Relaxed structures: Sc2Pt8As

In Sc2Pt8As, one As atom in 4 was replaced by P or Ge. All runs used one cell of 44 atoms, in which the atoms and the lattice relaxed.

P substituting for As in Sc2Pt8As (P4/mmm), 1 in 4, relaxed in r2SCAN:
{"group": "I4/mmm", "cell": {"a": 7.959, "c": 22.142}, "sites": [["As", "2a", 0, 0, 0], ["As", "4c", 0, 0.5, 0], ["P", "2b", 0, 0, 0.5], ["Pt", "4e", 0, 0, 0.1604], ["Pt", "4e", 0, 0, 0.3397], ["Pt", "8g", 0, 0.5, 0.1599], ["Pt", "16n", 0, 0.2461, 0.432], ["Pt", "16n", 0, 0.2502, 0.2498], ["Pt", "16n", 0, 0.2507, 0.0702], ["Sc", "16m", 0.2493, 0.2493, 0.3403]]}

P substituting for As in Sc2Pt8As (P4/mmm), 1 in 4, relaxed in PBEsol:
{"group": "I4/mmm", "cell": {"a": 7.916, "c": 21.983}, "sites": [["As", "2a", 0, 0, 0], ["As", "4c", 0, 0.5, 0], ["P", "2b", 0, 0, 0.5], ["Pt", "4e", 0, 0, 0.1604], ["Pt", "4e", 0, 0, 0.3397], ["Pt", "8g", 0, 0.5, 0.1599], ["Pt", "16n", 0, 0.2462, 0.4319], ["Pt", "16n", 0, 0.2502, 0.2498], ["Pt", "16n", 0, 0.2506, 0.0703], ["Sc", "16m", 0.2493, 0.2493, 0.3402]]}

Ge substituting for As in Sc2Pt8As (P4/mmm), 1 in 4, relaxed in r2SCAN:
{"group": "I4/mmm", "cell": {"a": 7.965, "c": 22.24}, "sites": [["As", "2b", 0, 0, 0.5], ["As", "4c", 0, 0.5, 0], ["Ge", "2a", 0, 0, 0], ["Pt", "4e", 0, 0, 0.1603], ["Pt", "4e", 0, 0, 0.3394], ["Pt", "8g", 0, 0.5, 0.161], ["Pt", "16n", 0, 0.2497, 0.2501], ["Pt", "16n", 0, 0.25, 0.4295], ["Pt", "16n", 0, 0.2502, 0.0701], ["Sc", "16m", 0.2495, 0.2495, 0.16]]}

Ge substituting for As in Sc2Pt8As (P4/mmm), 1 in 4, relaxed in PBEsol:
{"group": "I4/mmm", "cell": {"a": 7.921, "c": 22.087}, "sites": [["As", "2a", 0, 0, 0], ["As", "4c", 0, 0.5, 0], ["Ge", "2b", 0, 0, 0.5], ["Pt", "4e", 0, 0, 0.1606], ["Pt", "4e", 0, 0, 0.3396], ["Pt", "8g", 0, 0.5, 0.161], ["Pt", "16n", 0, 0.2497, 0.25], ["Pt", "16n", 0, 0.25, 0.0707], ["Pt", "16n", 0, 0.2503, 0.4296], ["Sc", "16m", 0.2496, 0.2496, 0.34]]}
